Relaxed structures: amorphous SiO2/HfO2 with an oxide layer of 75% Cs and 25% P

Each slab has the added oxide between SiO2 below and HfO2 above. Learned potentials melted, quenched and relaxed it. DFT then relaxed only its middle, for up to 12 steps.

A slab (Cs6Hf24O104P2Si24), relaxed in r2SCAN:
160
Lattice="10.5 0 0 0 10.5 0 0 0 31" pbc="T T F"
O 0.847 8.879 5.421
O 0.932 1.259 5.636
O 0.265 6.257 5.748
O 2.784 7.264 5.763
Si 1.23 7.497 6.191
O 1.045 3.868 6.341
Si 0.783 10.255 6.272
O 8.918 4.305 6.41
O 5.348 8.243 6.373
O 4.71 5.647 6.501
Si 4.135 7.156 6.62
Si 10.377 4.962 6.654
Si 1.398 2.364 6.765
O 9.794 10.191 6.868
O 8.168 1.87 6.991
O 2.973 2.084 7.067
O 4.761 0.127 7.157
O 6.418 3.913 7.188
O 2.071 10.156 7.29
Si 7.937 3.423 7.365
Si 5.804 9.42 7.441
O 7.31 9.97 7.373
Si 8.584 0.428 7.615
Si 3.33 0.616 7.697
Si 5.347 4.935 7.816
O 1.03 7.616 7.82
O 0.608 2.029 8.146
O 10.328 5.417 8.217
O 3.703 7.353 8.179
O 4.253 4.157 8.726
O 5.888 6.121 8.839
O 8.192 3.64 8.938
O 5.713 8.797 8.945
Si 0.256 6.779 8.985
O 9.165 0.664 9.137
Si 4.938 7.411 9.235
O 3.46 0.611 9.304
O 9.396 7.717 9.471
O 6.278 0.741 9.618
Si 0.873 2.158 9.773
O 2.215 3.066 9.991
Si 3.597 3.827 10.115
Si 7.854 0.562 10.21
Si 4.805 0.986 10.244
O 1.04 6.441 10.293
Si 8.676 3.332 10.425
O 10.256 3.089 10.451
O 0.972 0.797 10.629
O 4.696 2.666 10.688
O 4.421 7.456 10.757
Si 9.095 8.346 10.929
O 7.97 9.598 10.88
O 7.972 1.966 11.001
O 3.688 4.972 11.193
O 8.376 4.66 11.255
O 10.37 9.047 11.64
O 6.093 5.879 11.752
O 4.918 0.731 11.87
Si 4.497 6.237 11.859
O 8.427 7.209 11.965
Si 0.817 10.364 11.985
Si 7.636 5.78 12.14
Si 4.83 2.327 12.448
Cs 1.028 4.729 12.524
O 2.135 9.954 12.723
O 10.366 0.701 13.076
O 6.179 2.944 13.071
O 3.562 2.773 13.211
O 3.977 6.528 13.307
O 8.741 2.71 13.361
O 7.64 5.133 13.648
Cs 4.857 9.143 13.783
Si 7.467 3.517 13.959
Si 9.493 1.492 14.171
Cs 0.76 7.979 14.358
O 8.467 0.644 15.13
Cs 2.366 1.119 15.078
O 10.484 5.314 15.182
O 10.301 2.238 15.369
O 7.298 3.258 15.527
Cs 4.32 4.665 15.508
P 10.312 5.217 16.646
Hf 8.649 2.094 16.698
O 4.13 9.587 16.822
O 9.32 4.103 17.216
Cs 7.395 8.761 17.151
O 9.617 6.426 17.337
O 1.171 4.933 17.387
O 7.139 1.163 17.708
O 2.508 0.663 17.976
P 3.63 10.122 18.114
O 10.009 1.583 18.171
Hf 8.861 5.208 19.017
O 4.809 0.129 19.067
O 3.04 9.094 19.139
O 7.291 6.377 19.165
Hf 0.987 1.279 19.343
O 7.76 3.326 19.34
Hf 6.418 1.734 19.41
O 2.21 2.927 19.377
Hf 1.564 4.852 19.404
O 2.72 6.541 19.361
O 4.93 3.041 19.49
O 0.213 9.764 19.457
O 0.129 6.329 19.753
O 10.349 3.793 19.942
Hf 1.237 8.06 19.995
O 7.898 1.094 20.73
O 7.958 8.505 20.836
O 2.629 0.886 20.864
Hf 3.633 2.745 20.874
Hf 8.923 2.913 20.976
Hf 3.982 9.923 20.978
Hf 9.238 9.935 20.983
O 8.418 5.025 21.148
Hf 3.858 6.497 21.053
Hf 7.198 6.646 21.107
O 2.796 4.699 21.158
O 10.416 1.379 21.297
O 5.164 1.228 21.428
O 5.518 5.35 21.403
O 5.308 8.123 21.37
O 2.704 8.235 21.404
O 0.075 8.457 21.561
O 4.047 3.099 23.094
O 9.294 3.097 23.09
O 4.042 6.591 23.096
O 9.291 6.591 23.097
O 4.045 10.09 23.097
O 9.294 10.088 23.095
O 1.32 3.093 23.29
O 6.571 3.092 23.286
O 1.317 6.592 23.299
O 6.569 6.591 23.293
O 1.32 10.09 23.293
O 6.57 10.091 23.29
Hf 0.208 1.342 23.577
Hf 5.458 1.342 23.579
Hf 0.205 4.842 23.583
Hf 5.454 4.841 23.578
Hf 0.205 8.341 23.586
Hf 5.455 8.339 23.58
Hf 2.792 3.092 24.678
Hf 8.042 3.092 24.674
Hf 2.791 6.59 24.682
Hf 8.04 6.59 24.681
Hf 2.791 10.09 24.681
Hf 8.04 10.09 24.678
O 4.085 1.344 25.049
O 9.334 1.344 25.044
O 1.645 1.343 25.104
O 6.895 1.343 25.104
O 1.642 4.84 25.11
O 4.083 4.841 25.052
O 6.892 4.84 25.103
O 9.334 4.84 25.054
O 1.642 8.344 25.113
O 4.082 8.341 25.051
O 6.892 8.342 25.106
O 9.332 8.341 25.056
